Relaxed crystal structures

BaCd2(PO4)2 (R-3), relaxed in r2SCAN:
{"group": "R-3", "cell": {"a": 5.15, "c": 22.346}, "sites": [["Ba", "3a", 0, 0, 0], ["Cd", "6c", 0, 0, 0.1829], ["P", "6c", 0, 0, 0.4175], ["O", "6c", 0, 0, 0.35], ["O", "18f", 0.0283, 0.4061, 0.2255]]}

Ba3TiWO8 (R3m), relaxed in r2SCAN:
{"group": "R3m", "cell": {"a": 5.959, "c": 21.402}, "sites": [["Ba", "3a", 0, 0, 0], ["Ba", "3a", 0, 0, 0.1873], ["Ba", "3a", 0, 0, 0.7846], ["Ti", "3a", 0, 0, 0.3947], ["W", "3a", 0, 0, 0.5822], ["O", "3a", 0, 0, 0.3101], ["O", "3a", 0, 0, 0.6647], ["O", "9b", 0.4968, 0.5032, 0.2221], ["O", "9b", 0.5021, 0.4979, 0.7587]]}

BaAc2Th2O8 (R-3m), relaxed in r2SCAN:
{"group": "R-3m", "cell": {"a": 4.007, "c": 48.023}, "sites": [["Ba", "3a", 0, 0, 0], ["Ac", "6c", 0, 0, 0.3993], ["Th", "6c", 0, 0, 0.1335], ["O", "6c", 0, 0, 0.301], ["O", "6c", 0, 0, 0.0819], ["O", "6c", 0, 0, 0.4509], ["O", "6c", 0, 0, 0.1832]]}

BaLa2Th2O8 (R-3m), relaxed in r2SCAN:
{"group": "R-3m", "cell": {"a": 3.944, "c": 47.418}, "sites": [["Ba", "3a", 0, 0, 0], ["La", "6c", 0, 0, 0.3988], ["Th", "6c", 0, 0, 0.1325], ["O", "6c", 0, 0, 0.3003], ["O", "6c", 0, 0, 0.0801], ["O", "6c", 0, 0, 0.4493], ["O", "6c", 0, 0, 0.1836]]}

BaGd2Th2O8 (R-3m), relaxed in r2SCAN:
{"group": "R-3m", "cell": {"a": 3.869, "c": 46.652}, "sites": [["Ba", "3a", 0, 0, 0], ["Gd", "6c", 0, 0, 0.3983], ["Th", "6c", 0, 0, 0.1312], ["O", "6c", 0, 0, 0.2994], ["O", "6c", 0, 0, 0.0779], ["O", "6c", 0, 0, 0.447], ["O", "6c", 0, 0, 0.1841]]}

BaAc2Si2O8 (R-3m), relaxed in PBE:
{"group": "R-3m", "cell": {"a": 5.608, "c": 20.416}, "sites": [["Ba", "3a", 0, 0, 0], ["Ac", "6c", 0, 0, 0.2106], ["Si", "6c", 0, 0, 0.4096], ["O", "6c", 0, 0, 0.3289], ["O", "18h", 0.4932, 0.5068, 0.2291]]}

BaAc2Si2O8 (R-3m), relaxed in r2SCAN:
{"group": "R-3m", "cell": {"a": 5.563, "c": 20.344}, "sites": [["Ba", "3a", 0, 0, 0], ["Ac", "6c", 0, 0, 0.2104], ["Si", "6c", 0, 0, 0.4097], ["O", "6c", 0, 0, 0.3294], ["O", "18h", 0.4928, 0.5072, 0.229]]}

BaAc2Ge2O8 (R-3m), relaxed in r2SCAN:
{"group": "R-3m", "cell": {"a": 5.703, "c": 20.541}, "sites": [["Ba", "3a", 0, 0, 0], ["Ac", "6c", 0, 0, 0.2073], ["Ge", "6c", 0, 0, 0.4092], ["O", "6c", 0, 0, 0.3238], ["O", "18h", 0.5002, 0.4998, 0.2275]]}

BaAc2Si2O8 (R-3), relaxed in r2SCAN:
{"group": "R-3", "cell": {"a": 5.57, "c": 20.345}, "sites": [["Ba", "3a", 0, 0, 0], ["Ac", "6c", 0, 0, 0.2104], ["Si", "6c", 0, 0, 0.4097], ["O", "6c", 0, 0, 0.3294], ["O", "18f", 0.5109, 0.5261, 0.229]]}
